Relaxed structures from a DFT study of a free-standing (011) film of 6 cation layers cut from polar orthorhombic (Pca21) ZrO2; polar axis c, with 3 H2O taken up on each face and 1 × (H⁺ taken off on the positive face and H⁺ added on the negative face) per 38 Å² cell

They can include metastable forms, forms that only their symmetry keeps from distorting, and reference structures, such as a clean host or a free molecule. Many lattices were held, and may come from another functional. Learned potentials proposed many of the starting structures, and made any amorphous part.

A film (12 H, 30 O and 12 Zr atoms), relaxed in r2SCAN+rVV10:
54
Lattice="5.2732 0 0 0 7.1749 0 0 0 28.5" pbc="T T F"
H 5.054 3.394 7.024
O 5.223 3.905 7.817
H 4.781 5.447 7.815
O 4.488 6.371 8.082
H 3.496 6.379 8.207
H 2.381 0.529 8.612
O 2 6.821 8.75
H 2.777 4.556 9.143
O 4.054 1.601 9.549
Zr 0.234 0.097 9.811
O 1.339 1.931 9.839
Zr 5.217 3.376 9.792
O 3.233 4.333 9.963
O 0.666 5.178 10.436
Zr 2.835 1.704 11.319
O 3.982 6.948 11.334
Zr 2.411 5.428 11.619
O 1.344 0.148 11.671
O 4.559 2.818 11.759
O 1.915 3.366 12.206
O 3.859 5.19 13.174
Zr 5.06 7.076 13.249
Zr 0.173 3.602 13.394
O 1.236 5.49 13.445
O 3.287 1.019 13.453
O 0.651 1.57 14.039
O 4.019 3.376 14.949
Zr 2.455 1.766 15.128
Zr 2.803 5.269 15.051
O 1.396 3.663 15.246
O 4.594 6.413 15.284
O 1.95 6.955 15.812
O 3.895 1.58 16.723
Zr 5.098 3.453 16.789
O 3.338 4.6 17.044
Zr 0.145 7.136 17.037
O 1.246 1.868 17.087
O 0.718 5.116 17.571
Zr 2.802 1.511 18.52
O 3.923 6.898 18.478
Zr 2.47 5.383 18.717
O 4.51 2.844 18.827
O 1.422 0.011 18.857
H 5.271 2.954 19.42
O 1.866 3.314 19.423
H 2.263 3.286 20.304
H 0.379 7.08 20.271
O 3.045 5.439 20.71
O 3.078 1.279 20.795
H 3.984 0.858 20.982
H 2.462 0.59 21.087
H 4.582 6.295 21.067
O 5.225 7.037 21.156
H 2.559 5.124 21.476

A film (12 H, 30 O and 12 Zr atoms), relaxed in r2SCAN+rVV10:
54
Lattice="5.2732 0 0 0 7.1749 0 0 0 28.2" pbc="T T F"
H 5.049 3.408 7.017
O 5.215 3.917 7.811
H 4.772 5.461 7.811
O 4.48 6.384 8.08
H 3.487 6.393 8.204
H 2.372 0.544 8.605
O 1.991 6.836 8.743
H 2.77 4.574 9.138
O 4.046 1.614 9.544
Zr 0.226 0.111 9.807
O 1.331 1.945 9.834
Zr 5.208 3.391 9.786
O 3.224 4.348 9.958
O 0.658 5.192 10.432
Zr 2.827 1.719 11.314
O 3.974 6.962 11.331
Zr 2.403 5.442 11.616
O 1.336 0.162 11.667
O 4.55 2.834 11.752
O 1.906 3.381 12.199
O 3.85 5.203 13.173
Zr 5.05 7.089 13.245
O 3.282 1.039 13.45
Zr 0.166 3.618 13.386
O 1.229 5.503 13.441
O 0.648 1.585 14.03
O 4.013 3.389 14.947
Zr 2.443 1.778 15.125
Zr 2.797 5.28 15.056
O 1.384 3.678 15.238
O 4.585 6.429 15.278
O 1.952 6.969 15.798
O 3.898 1.614 16.747
Zr 5.097 3.469 16.775
Zr 0.138 7.143 17.033
O 1.221 1.873 17.061
O 3.312 4.591 17.058
O 0.688 5.127 17.554
O 3.914 6.874 18.43
Zr 2.809 1.504 18.504
Zr 2.428 5.378 18.735
O 1.438 0.054 18.822
O 4.591 2.841 18.927
H 1.016 3.126 19.4
O 1.987 3.269 19.367
H 4.329 3.553 19.537
H 0.845 6.487 20.401
O 3.61 5.202 20.5
H 5.221 5.282 20.641
O 0.908 5.552 20.664
O 3.307 0.939 20.778
H 3.503 7.148 20.792
H 4.136 1.375 21.011
H 3.099 4.755 21.183

A film (12 H, 30 O and 12 Zr atoms), relaxed in r2SCAN+rVV10:
54
Lattice="5.2732 0 0 0 7.1749 0 0 0 27.9" pbc="T T F"
H 0.317 3.427 6.996
H 4.497 5.659 7.533
H 1.315 5.65 7.649
O 0.296 4.05 7.728
O 1.552 6.587 7.836
H 2.565 6.63 7.847
O 4.113 6.392 8.047
H 3.486 5.057 9.012
O 4.108 1.703 9.321
Zr 0.135 0.103 9.439
O 1.4 1.786 9.425
Zr 0.13 3.373 9.685
O 3.387 4.411 9.75
O 0.716 5.293 10.118
Zr 2.826 1.685 10.971
O 3.95 6.963 11.017
Zr 2.402 5.446 11.327
O 1.324 0.173 11.373
O 4.484 2.808 11.565
O 1.74 3.376 11.658
O 3.855 5.182 12.898
Zr 5.061 7.083 12.936
Zr 0.155 3.604 13.135
O 3.281 0.998 13.186
O 1.24 5.47 13.161
O 0.665 1.569 13.747
O 4.015 3.365 14.678
Zr 2.81 5.267 14.782
Zr 2.453 1.737 14.857
O 1.402 3.65 14.955
O 4.601 6.411 15
O 1.96 6.941 15.538
O 3.904 1.589 16.478
Zr 5.105 3.444 16.506
O 1.224 1.848 16.79
O 3.323 4.572 16.786
Zr 0.14 7.114 16.76
O 0.697 5.099 17.282
Zr 2.812 1.48 18.234
O 3.923 6.852 18.166
Zr 2.438 5.354 18.464
O 1.446 0.027 18.55
O 4.594 2.82 18.653
H 1.018 3.101 19.126
O 1.988 3.244 19.096
H 4.334 3.534 19.263
H 0.851 6.466 20.124
O 3.627 5.156 20.223
H 5.237 5.254 20.374
O 0.921 5.533 20.397
O 3.308 0.921 20.511
H 3.513 7.134 20.525
H 4.132 1.364 20.746
H 3.114 4.706 20.904
